Relaxed point defects in KNbO2 (P-62m)

Each is one defect in a periodic cell, named by the atoms that it adds and removes. Nearby atoms may have rearranged, and its site needn't be the most stable one. Unless it was free, the lattice is the bulk crystal's, which may come from another functional.

O in place of one K atom (K23Nb24O49, charge +1), loosely relaxed in r2SCAN:
96
Lattice="10.7386 0 0 5.3693 9.2999 0 0 0 12.6224" pbc="T T T"
K 1.29 1.397 -0.001
K 9.087 2.988 -0.001
K 6.605 7.81 -0.001
O 8.955 9.128 0
K 14.237 9.296 -0.001
O 2.689 4.612 1.668
O 8.05 4.659 1.669
O 5.389 9.283 1.707
O 5.49 0.277 1.848
O 13.371 7.798 2.033
O 8.064 1.513 2.078
O 5.347 3.102 2.118
O 10.766 3.079 2.058
O 5.358 6.202 2.06
O 10.709 6.258 2.077
O 2.721 1.55 2.258
O 8.05 7.714 2.262
Nb 9.589 4.64 3.143
Nb 4.219 4.651 3.148
Nb 12.616 6.001 3.148
Nb 4.495 1.402 3.18
Nb 9.953 1.351 3.155
Nb 7.299 3.289 3.151
Nb 12.623 3.333 3.167
Nb 7.25 5.983 3.172
Nb 4.618 7.946 3.165
Nb 9.966 7.964 3.184
Nb 6.904 9.249 3.209
Nb 12.38 9.197 3.171
O 6.29 1.533 4.304
O 11.624 1.57 4.402
O 3.599 3.086 4.438
O 8.962 3.084 4.416
O 6.232 4.615 4.394
O 11.604 4.655 4.395
O 8.981 6.223 4.389
O 14.321 6.216 4.372
O 11.635 7.698 4.431
O 8.916 9.288 4.431
O 14.254 9.29 4.402
O 6.241 7.719 4.466
K 5.382 0.007 6.311
K 10.7 0.008 6.31
K 2.65 1.547 6.31
K 8.041 1.557 6.31
K 5.403 3.069 6.31
K 10.737 3.104 6.31
K 8.057 4.659 6.309
K 13.421 4.657 6.31
K 5.345 6.156 6.31
K 10.729 6.173 6.311
K 8.05 7.721 6.31
K 13.436 7.719 6.311
O 11.625 1.569 8.22
O 3.598 3.086 8.181
O 8.962 3.083 8.203
O 6.234 4.616 8.225
O 11.607 4.655 8.224
O 8.98 6.222 8.232
O 14.321 6.215 8.248
O 6.24 7.72 8.153
O 11.635 7.699 8.191
O 8.915 9.288 8.188
O 14.254 9.29 8.216
O 6.287 1.535 8.315
Nb 4.493 1.404 9.44
Nb 7.25 5.984 9.446
Nb 9.964 7.962 9.435
Nb 6.905 9.247 9.41
Nb 12.381 9.199 9.448
Nb 9.952 1.351 9.463
Nb 7.298 3.287 9.467
Nb 12.622 3.331 9.452
Nb 9.591 4.64 9.476
Nb 4.221 4.65 9.471
Nb 12.616 6.001 9.471
Nb 4.617 7.947 9.456
O 2.721 1.548 10.365
O 8.047 7.716 10.359
O 8.067 1.512 10.541
O 5.348 3.1 10.502
O 10.707 6.259 10.541
O 10.766 3.077 10.561
O 5.356 6.202 10.558
O 13.368 7.801 10.587
O 5.49 0.277 10.769
O 2.69 4.61 10.95
O 8.049 4.659 10.947
O 5.391 9.286 10.911
K 6.354 1.715 12.621
K 3.701 2.637 12.62
K 6.095 4.704 12.621
K 11.505 4.695 12.62
K 14.333 6.338 12.62
K 8.988 6.485 12.621
K 11.353 7.953 12.62

O in place of one K atom (K23Nb24O49, charge +3), loosely relaxed in r2SCAN:
96
Lattice="10.7386 0 0 5.3693 9.2999 0 0 0 12.6224" pbc="T T T"
K 8.838 9.288 -0.001
O 10.769 0.061 1.671
O 8.08 4.596 1.679
O 13.388 4.639 1.664
O 10.734 9.299 1.689
O 2.699 1.534 2.028
O 8.053 1.546 2.02
O 5.375 3.111 2.046
O 10.738 3.105 2.022
O 5.372 6.206 2.037
O 10.734 6.2 2.026
O 13.441 7.758 2.045
O 8.037 7.722 2.06
Nb 9.878 1.363 3.085
Nb 1.929 3.254 3.091
Nb 7.163 3.299 3.128
Nb 9.644 4.707 3.085
Nb 12.706 6.073 3.113
Nb 6.962 9.186 3.114
Nb 4.568 1.343 3.155
Nb 4.223 4.673 3.159
Nb 7.229 5.959 3.168
Nb 4.627 7.95 3.163
Nb 9.977 7.954 3.162
Nb 12.285 9.292 3.158
O 0.931 1.558 4.092
O 9.004 3.079 4.096
O 11.58 4.655 4.118
O 8.912 0.021 4.341
O 8.977 6.217 4.326
O 6.299 1.597 4.363
O 3.562 3.069 4.36
O 6.236 4.629 4.426
O 14.32 6.231 4.403
O 6.277 7.73 4.425
O 11.647 7.702 4.393
O 8.882 9.294 4.373
K 5.361 0.01 6.308
K 10.73 0.347 6.305
K 2.431 1.653 6.314
K 8.254 1.704 6.304
K 5.312 3.09 6.312
O 10.654 3.086 6.304
K 8.343 4.475 6.307
K 13.093 4.48 6.31
K 10.748 5.944 6.307
K 5.349 6.19 6.312
K 8.077 7.699 6.307
K 13.439 7.777 6.309
O 6.24 4.63 8.191
O 14.318 6.231 8.226
O 6.274 7.734 8.184
O 11.64 7.707 8.214
O 8.876 9.291 8.243
O 8.912 0.018 8.264
O 6.296 1.595 8.258
O 3.557 3.07 8.252
O 8.975 6.217 8.29
O 0.93 1.534 8.548
O 8.996 3.071 8.499
O 11.566 4.656 8.476
Nb 4.622 7.95 9.439
Nb 4.567 1.343 9.463
Nb 9.862 1.375 9.523
Nb 1.923 3.271 9.524
Nb 7.169 3.314 9.485
Nb 4.223 4.661 9.464
Nb 9.638 4.704 9.524
Nb 7.223 5.966 9.451
Nb 12.688 6.058 9.504
Nb 9.983 7.951 9.456
Nb 6.98 9.174 9.504
Nb 12.287 9.282 9.453
O 2.706 1.524 10.585
O 8.065 1.543 10.587
O 5.376 3.098 10.575
O 10.724 3.108 10.59
O 5.364 6.22 10.575
O 10.73 6.203 10.598
O 8.034 7.731 10.566
O 13.45 7.767 10.568
O 5.369 0 10.927
O 10.78 0.081 10.926
O 8.073 4.612 10.939
O 13.407 4.647 10.958
K 6.325 1.641 12.617
K 0.998 1.701 12.616
K 3.671 2.994 12.615
K 9.019 2.966 12.617
K 6.149 4.665 12.615
K 11.49 4.665 12.613
K 3.64 6.296 12.617
K 8.986 6.313 12.619
K 6.298 7.657 12.62
K 11.694 7.656 12.616
K 14.209 9.279 12.618

O in place of one K atom (K23Nb24O49, charge -1), loosely relaxed in r2SCAN:
96
Lattice="10.7386 0 0 5.3693 9.2999 0 0 0 12.6224" pbc="T T T"
K 6.33 1.661 0.012
K 3.64 2.981 0.013
K 11.495 4.643 0.012
K 6.126 4.652 0.01
K 9.007 6.315 0.011
K 11.697 7.633 0.013
K 11.679 1.633 0.067
K 6.308 7.663 0.07
K 14.215 9.296 0.066
O 8.088 4.582 1.627
O 13.458 4.714 1.629
O 10.656 9.298 1.628
O 10.733 0 1.94
O 5.37 3.098 2.048
O 10.732 6.193 2.048
O 2.652 1.523 2.069
O 8.086 1.528 2.071
O 10.731 3.057 2.07
O 5.358 6.236 2.066
O 8.023 7.775 2.066
O 13.453 7.761 2.07
Nb 4.543 1.356 3.135
Nb 7.295 3.259 3.132
Nb 1.948 3.365 3.135
Nb 9.626 4.61 3.134
Nb 4.256 4.676 3.134
Nb 7.31 5.937 3.131
Nb 12.654 6.04 3.134
Nb 9.923 7.947 3.135
Nb 12.208 9.291 3.137
Nb 9.93 1.395 3.316
Nb 4.567 7.894 3.312
Nb 6.98 9.289 3.312
O 1.097 1.892 4.269
O 6.464 7.4 4.289
O 13.912 9.293 4.264
O 6.238 1.568 4.371
O 3.603 3.115 4.391
O 8.964 3.064 4.439
O 6.255 4.617 4.364
O 11.622 4.677 4.366
O 8.976 6.188 4.37
O 14.332 6.231 4.435
O 11.601 7.731 4.392
O 8.906 9.298 4.435
O 16.104 9.297 4.542
K 5.365 0.005 6.308
K 2.567 1.495 6.338
K 8.147 1.468 6.335
K 10.755 2.977 6.335
K 5.372 3.099 6.307
K 8.045 4.656 6.305
K 13.412 4.651 6.308
K 10.734 6.193 6.307
K 5.379 6.309 6.336
K 7.946 7.793 6.338
K 13.521 7.822 6.338
O 6.28 1.563 8.243
O 3.576 3.081 8.218
O 8.95 3.087 8.223
O 11.603 4.638 8.248
O 6.234 4.653 8.248
O 8.951 6.22 8.242
O 14.325 6.215 8.248
O 11.644 7.738 8.219
O 11.648 1.579 8.301
O 6.27 7.727 8.275
O 8.921 9.296 8.253
O 14.273 9.296 8.308
Nb 4.585 1.346 9.484
Nb 9.96 1.341 9.497
Nb 1.916 3.306 9.491
Nb 7.285 3.302 9.482
Nb 4.224 4.642 9.482
Nb 9.594 4.638 9.482
Nb 7.272 5.996 9.492
Nb 12.643 5.998 9.484
Nb 4.601 7.959 9.495
Nb 9.965 7.955 9.482
Nb 6.901 9.291 9.494
Nb 12.277 9.29 9.492
O 8.041 1.542 10.597
O 2.679 1.554 10.597
O 5.367 3.098 10.579
O 10.743 3.102 10.596
O 5.371 6.192 10.596
O 10.733 6.196 10.579
O 8.05 7.74 10.596
O 13.412 7.751 10.597
O 2.683 4.649 10.977
O 8.052 4.642 10.975
O 10.731 9.296 10.976
O 16.103 9.296 11.003
K 9.024 2.958 12.611
K 14.393 6.336 12.606
K 8.784 9.298 12.605

O in place of one K atom (K23Nb24O49, charge -3), loosely relaxed in r2SCAN:
96
Lattice="10.7386 0 0 5.3693 9.2999 0 0 0 12.6224" pbc="T T T"
O 8.061 4.635 1.64
O 2.693 4.658 1.641
O 5.371 9.297 1.612
O 10.727 9.296 1.641
O 8.038 1.546 2.021
O 2.69 1.559 2.019
O 5.372 3.1 2.046
O 10.748 3.111 2.021
O 5.376 6.186 2.021
O 10.736 6.196 2.046
O 8.061 7.736 2.021
O 13.411 7.75 2.02
Nb 4.589 1.345 3.136
Nb 9.966 1.339 3.111
Nb 1.922 3.309 3.122
Nb 7.292 3.304 3.138
Nb 4.229 4.645 3.14
Nb 9.596 4.637 3.139
Nb 7.28 5.992 3.118
Nb 12.65 5.999 3.136
Nb 4.608 7.962 3.113
Nb 9.97 7.957 3.139
Nb 6.905 9.291 3.114
Nb 12.276 9.291 3.123
O 0.92 1.589 4.294
O 6.283 7.717 4.32
O 14.267 9.297 4.288
O 6.29 1.566 4.375
O 3.579 3.076 4.4
O 8.956 3.084 4.396
O 11.604 4.635 4.37
O 6.235 4.659 4.371
O 3.592 6.218 4.373
O 8.953 6.227 4.376
O 11.653 7.738 4.4
O 8.924 9.297 4.369
K 5.389 0.008 6.321
K 8.197 1.442 6.324
K 2.524 1.47 6.324
K 10.758 2.923 6.324
K 5.375 3.1 6.336
K 13.403 4.634 6.321
K 8.037 4.675 6.32
K 10.737 6.193 6.336
K 5.382 6.366 6.326
K 7.904 7.822 6.325
K 13.572 7.85 6.324
O 10.732 0.006 7.608
O 8.949 3.097 8.131
O 14.318 6.203 8.147
O 3.575 0.001 8.151
O 6.249 1.568 8.243
O 3.599 3.111 8.22
O 6.258 4.624 8.242
O 11.623 4.671 8.248
O 8.973 6.191 8.237
O 11.613 7.739 8.22
O 1.103 1.902 8.384
O 6.468 7.398 8.374
O 13.905 9.296 8.387
Nb 9.985 1.304 9.265
Nb 4.616 7.987 9.266
Nb 6.881 9.295 9.267
Nb 4.527 1.349 9.475
Nb 7.321 3.253 9.476
Nb 1.956 3.374 9.511
Nb 9.627 4.586 9.475
Nb 4.263 4.701 9.471
Nb 7.322 5.919 9.511
Nb 12.677 6.055 9.475
Nb 9.905 7.956 9.472
Nb 12.205 9.294 9.511
O 8.035 1.532 10.579
O 2.681 1.568 10.583
O 5.376 3.101 10.558
O 10.762 3.106 10.578
O 5.392 6.195 10.576
O 10.735 6.193 10.558
O 8.047 7.728 10.577
O 13.407 7.763 10.583
O 5.369 9.299 10.814
O 8.105 4.56 11.012
O 2.738 4.736 11.002
O 10.637 9.297 11.003
K 0.947 1.639 12.523
K 6.315 7.66 12.519
K 14.213 9.298 12.524
K 6.319 1.662 12.583
K 9.042 2.937 12.601
K 3.652 2.995 12.582
K 6.137 4.641 12.582
K 11.508 4.657 12.582
K 9.019 6.304 12.583
K 3.673 6.358 12.602
K 11.687 7.633 12.582
K 8.765 9.297 12.603

O in place of one K atom (K23Nb24O49, charge -2, atomic moments summing to 0.9 μB), loosely relaxed in r2SCAN:
96
Lattice="10.7386 0 0 5.3693 9.2999 0 0 0 12.6224" pbc="T T T"
O 8.059 4.641 1.639
O 2.69 4.653 1.639
O 5.371 9.297 1.612
O 10.732 9.296 1.638
O 8.042 1.543 2.02
O 2.686 1.557 2.019
O 5.372 3.1 2.04
O 10.749 3.107 2.02
O 5.376 6.191 2.02
O 10.737 6.197 2.04
O 8.058 7.74 2.02
O 13.414 7.752 2.019
Nb 4.59 1.345 3.131
Nb 9.966 1.339 3.112
Nb 1.921 3.308 3.121
Nb 7.291 3.304 3.133
Nb 4.228 4.644 3.135
Nb 9.597 4.639 3.134
Nb 7.279 5.995 3.118
Nb 12.649 5.999 3.131
Nb 4.608 7.964 3.116
Nb 9.971 7.957 3.134
Nb 6.904 9.292 3.116
Nb 12.278 9.291 3.122
O 0.917 1.583 4.308
O 6.278 7.724 4.335
O 14.274 9.297 4.302
O 6.287 1.565 4.373
O 3.58 3.078 4.398
O 8.956 3.086 4.391
O 11.606 4.637 4.367
O 6.237 4.656 4.367
O 3.592 6.218 4.368
O 8.955 6.224 4.373
O 11.651 7.738 4.398
O 8.924 9.297 4.363
K 5.376 0.007 6.317
K 2.554 1.485 6.302
K 8.167 1.46 6.302
K 10.759 2.959 6.303
K 5.374 3.099 6.32
K 13.41 4.646 6.317
K 8.044 4.663 6.317
K 10.738 6.193 6.32
K 5.381 6.327 6.302
K 7.936 7.805 6.302
K 13.544 7.832 6.302
O 10.736 0.002 7.881
O 3.554 -0.001 8.173
O 6.245 1.571 8.244
O 3.602 3.114 8.219
O 8.96 3.079 8.154
O 6.253 4.619 8.243
O 11.621 4.677 8.248
O 8.979 6.19 8.237
O 14.329 6.222 8.169
O 11.609 7.736 8.221
O 6.473 7.389 8.341
O 1.107 1.908 8.356
O 13.901 9.295 8.359
Nb 9.957 1.355 9.286
Nb 4.591 7.94 9.286
Nb 6.935 9.294 9.286
Nb 4.537 1.355 9.479
Nb 7.313 3.264 9.481
Nb 1.953 3.37 9.495
Nb 9.621 4.6 9.48
Nb 4.259 4.688 9.476
Nb 7.321 5.921 9.495
Nb 12.667 6.047 9.48
Nb 9.916 7.95 9.476
Nb 12.213 9.294 9.496
O 2.666 1.546 10.563
O 8.065 1.534 10.561
O 5.375 3.101 10.565
O 10.746 3.081 10.56
O 5.378 6.22 10.558
O 10.735 6.193 10.564
O 8.031 7.751 10.558
O 13.435 7.762 10.564
O 5.37 9.298 10.742
O 8.098 4.573 11.008
O 2.729 4.725 10.997
O 10.65 9.297 10.994
K 0.944 1.634 12.532
K 6.313 7.664 12.531
K 14.219 9.298 12.533
K 6.329 1.662 12.589
K 9.035 2.949 12.615
K 3.647 2.986 12.589
K 6.132 4.649 12.591
K 11.502 4.648 12.589
K 3.666 6.347 12.615
K 9.015 6.313 12.591
K 11.697 7.634 12.589
K 8.777 9.298 12.615

O in place of one Nb atom (K24Nb23O49, charge -1, atomic moments summing to 1.8 μB), loosely relaxed in r2SCAN:
96
Lattice="10.7386 0 0 5.3693 9.2999 0 0 0 12.6224" pbc="T T T"
K 6.315 1.674 0.01
K 11.528 4.615 0.007
K 11.691 7.61 0.025
K 0.985 1.602 0.075
K 6.348 7.726 0.077
K 8.794 9.299 0.114
O 8.062 4.588 1.633
O 2.745 4.704 1.628
O 10.742 9.293 1.634
O 10.489 0.025 1.686
O 2.819 1.764 2.012
O 5.442 3.118 2.046
O 10.757 3.061 2.046
O 10.777 6.142 2.041
O 5.436 6.241 2.006
O 8.186 7.515 2.022
O 8.118 1.561 2.084
O 13.529 7.742 2.078
Nb 4.563 1.339 3.135
Nb 7.341 3.212 3.098
Nb 1.989 3.321 3.115
Nb 9.651 4.639 3.145
Nb 4.281 4.672 3.133
Nb 7.361 6.032 3.097
Nb 12.703 6.06 3.115
Nb 12.326 9.284 3.125
Nb 10.196 1.36 3.231
Nb 4.782 7.875 3.224
Nb 9.97 7.966 3.15
O 6.019 9.244 3.896
O 8.891 0.018 4.282
O 6.325 1.569 4.346
O 6.284 4.494 4.286
O 11.619 4.762 4.326
O 11.561 2.142 4.415
O 9.003 3.015 4.363
O 3.612 3.12 4.408
O 8.999 6.188 4.394
O 14.354 6.274 4.403
O 6.194 7.076 4.423
O 11.68 7.741 4.388
O 3.762 0.001 4.456
K 2.61 1.515 6.162
K 7.979 7.787 6.159
K 0.004 0.002 6.293
K 5.415 0.01 6.323
K 8.066 1.537 6.285
K 5.36 3.047 6.278
K 8.006 4.659 6.264
K 13.375 4.653 6.264
K 10.73 6.248 6.295
K 13.443 7.771 6.288
K 10.69 3.23 6.391
K 5.302 6.05 6.406
O 8.915 0.001 8.234
O 6.277 1.571 8.241
O 11.637 1.57 8.22
O 3.564 3.087 8.186
O 8.929 3.084 8.208
O 8.936 6.217 8.205
O 14.302 6.225 8.241
O 6.26 7.732 8.198
O 11.641 7.734 8.22
O 8.914 9.296 8.217
O 6.234 4.612 8.252
O 11.601 4.676 8.255
Nb 4.571 1.344 9.468
Nb 9.957 1.35 9.47
Nb 1.916 3.303 9.47
Nb 7.286 3.301 9.477
Nb 4.219 4.633 9.466
Nb 9.585 4.65 9.466
Nb 7.275 5.999 9.472
Nb 12.64 6.001 9.483
Nb 4.597 7.958 9.469
Nb 9.951 7.957 9.465
Nb 6.907 9.291 9.462
Nb 12.268 9.292 9.476
O 2.673 1.542 10.565
O 8.04 1.549 10.561
O 5.371 3.099 10.555
O 10.739 3.094 10.564
O 5.369 6.207 10.56
O 10.734 6.195 10.561
O 8.044 7.753 10.565
O 13.413 7.751 10.564
O 10.732 0.002 10.957
O 8.048 4.631 10.958
O 13.421 4.659 10.957
O 10.711 9.293 10.962
K 8.733 0.001 12.581
K 9.047 2.945 12.608
K 3.681 3.02 12.595
K 6.136 4.676 12.612
K 9.039 6.273 12.58
K 3.686 6.353 12.608

O in place of one Nb atom (K24Nb23O49, charge -3), loosely relaxed in r2SCAN:
96
Lattice="10.7386 0 0 5.3693 9.2999 0 0 0 12.6224" pbc="T T T"
K 6.326 1.68 0.048
K 9.063 2.923 0.023
K 11.527 4.624 0.037
K 6.16 4.671 0.036
K 3.695 6.365 0.013
K 11.697 7.615 0.049
K 1.006 1.608 0.092
K 6.373 7.698 0.109
K 8.779 9.298 0.155
O 10.538 0.009 1.578
O 8.126 4.593 1.611
O 2.756 4.704 1.613
O 10.74 9.298 1.615
O 2.846 1.768 2.01
O 5.42 3.124 2.044
O 10.792 3.064 2.007
O 5.415 6.227 2
O 10.787 6.165 2.043
O 8.223 7.521 2.016
O 8.12 1.531 2.069
O 13.504 7.759 2.062
Nb 4.567 1.334 3.132
Nb 1.954 3.349 3.128
Nb 7.334 3.254 3.113
Nb 9.649 4.615 3.139
Nb 4.277 4.679 3.144
Nb 7.31 5.946 3.127
Nb 12.696 6.046 3.115
Nb 9.941 7.969 3.133
Nb 12.32 9.293 3.13
Nb 10.16 1.317 3.199
Nb 4.782 7.967 3.195
O 6.105 9.291 3.811
O 14.255 9.298 4.35
O 6.303 1.556 4.373
O 11.519 2.156 4.437
O 3.603 3.124 4.41
O 8.965 3.056 4.404
O 6.272 4.522 4.378
O 11.634 4.767 4.368
O 8.974 6.177 4.393
O 14.322 6.239 4.408
O 6.124 7.13 4.441
O 11.664 7.742 4.392
O 3.77 0.001 4.473
K 2.597 1.516 6.115
K 7.96 7.78 6.101
K 0.019 0.004 6.211
K 5.422 0.002 6.314
K 8.074 1.543 6.254
K 5.352 3.034 6.263
K 13.374 4.641 6.261
K 8.011 4.665 6.261
K 10.714 6.254 6.262
K 13.446 7.754 6.26
K 10.672 3.243 6.38
K 5.294 6.046 6.388
O 6.28 1.569 8.243
O 11.641 1.573 8.212
O 3.566 3.082 8.193
O 8.928 3.084 8.222
O 8.94 6.217 8.213
O 14.303 6.218 8.245
O 6.267 7.727 8.191
O 11.644 7.728 8.222
O 8.919 9.294 8.213
O 14.285 9.296 8.224
O 6.233 4.611 8.26
O 11.602 4.677 8.259
Nb 6.907 9.29 9.45
Nb 4.575 1.338 9.467
Nb 9.962 1.343 9.462
Nb 1.918 3.3 9.472
Nb 7.284 3.298 9.483
Nb 4.218 4.629 9.473
Nb 9.59 4.651 9.472
Nb 7.275 6 9.472
Nb 12.643 5.998 9.484
Nb 4.603 7.957 9.46
Nb 9.956 7.961 9.466
Nb 12.27 9.289 9.475
O 2.681 1.54 10.558
O 8.042 1.545 10.559
O 5.372 3.094 10.562
O 10.742 3.093 10.561
O 5.367 6.198 10.558
O 10.738 6.199 10.562
O 13.414 7.746 10.559
O 8.052 7.753 10.557
O 5.374 9.295 10.946
O 8.052 4.632 10.96
O 13.42 4.657 10.962
O 10.714 9.295 10.967
K 3.688 3.021 12.619
K 9.054 6.276 12.613
K 14.102 9.296 12.581

O in place of one Nb atom (K24Nb23O49, charge -2, atomic moments summing to 0.9 μB), loosely relaxed in r2SCAN:
96
Lattice="10.7386 0 0 5.3693 9.2999 0 0 0 12.6224" pbc="T T T"
K 6.325 1.676 0.03
K 11.533 4.622 0.024
K 6.147 4.673 0.009
K 3.691 6.365 0
K 11.695 7.612 0.035
K 0.999 1.59 0.102
K 6.362 7.702 0.086
K 8.788 9.294 0.134
O 8.099 4.587 1.62
O 2.764 4.709 1.612
O 10.743 9.294 1.619
O 15.895 9.291 1.648
O 2.848 1.765 2.011
O 5.438 3.124 2.041
O 10.788 3.065 2.001
O 5.419 6.234 2.01
O 10.778 6.158 2.049
O 8.2 7.51 2.017
O 8.134 1.545 2.089
O 13.503 7.757 2.058
Nb 4.563 1.333 3.129
Nb 7.349 3.221 3.11
Nb 1.974 3.359 3.117
Nb 9.65 4.594 3.147
Nb 4.281 4.669 3.134
Nb 7.342 5.996 3.102
Nb 12.697 6.05 3.109
Nb 9.964 7.965 3.138
Nb 12.32 9.276 3.129
Nb 10.16 1.366 3.23
Nb 4.785 7.941 3.21
O 6.036 9.297 3.905
O 6.282 4.505 4.325
O 14.244 9.281 4.319
O 6.314 1.56 4.359
O 11.528 2.181 4.421
O 8.97 3.035 4.425
O 3.609 3.125 4.407
O 11.63 4.767 4.35
O 8.989 6.177 4.384
O 14.348 6.26 4.39
O 6.166 7.104 4.395
O 11.668 7.739 4.395
O 9.135 9.298 4.462
K 2.59 1.515 6.117
K 7.961 7.785 6.118
K 5.413 0.007 6.319
K 10.732 0.011 6.282
K 8.063 1.527 6.272
K 5.356 3.04 6.268
K 13.377 4.648 6.26
K 8.01 4.662 6.261
K 10.715 6.25 6.277
K 13.438 7.753 6.275
K 10.682 3.236 6.401
K 5.307 6.056 6.384
O 6.277 1.57 8.243
O 11.639 1.571 8.223
O 3.564 3.083 8.188
O 8.927 3.082 8.219
O 8.937 6.218 8.209
O 14.307 6.22 8.239
O 6.261 7.734 8.196
O 11.641 7.733 8.221
O 8.913 9.295 8.214
O 14.283 9.296 8.237
O 6.234 4.615 8.251
O 11.603 4.679 8.257
Nb 4.572 1.34 9.466
Nb 9.957 1.348 9.469
Nb 1.918 3.304 9.472
Nb 7.281 3.3 9.478
Nb 4.219 4.63 9.467
Nb 9.589 4.652 9.469
Nb 7.274 5.999 9.47
Nb 12.643 6.002 9.481
Nb 4.597 7.954 9.467
Nb 9.953 7.96 9.465
Nb 6.911 9.292 9.459
Nb 12.267 9.292 9.477
O 2.676 1.542 10.562
O 8.041 1.547 10.561
O 5.371 3.095 10.557
O 10.742 3.093 10.562
O 5.369 6.201 10.558
O 10.737 6.197 10.558
O 8.047 7.751 10.561
O 13.413 7.751 10.562
O 8.048 4.634 10.956
O 13.423 4.661 10.957
O 5.371 9.297 10.951
O 10.711 9.295 10.964
K 8.743 0.001 12.586
K 9.06 2.938 12.62
K 3.685 3.019 12.603
K 9.054 6.271 12.596
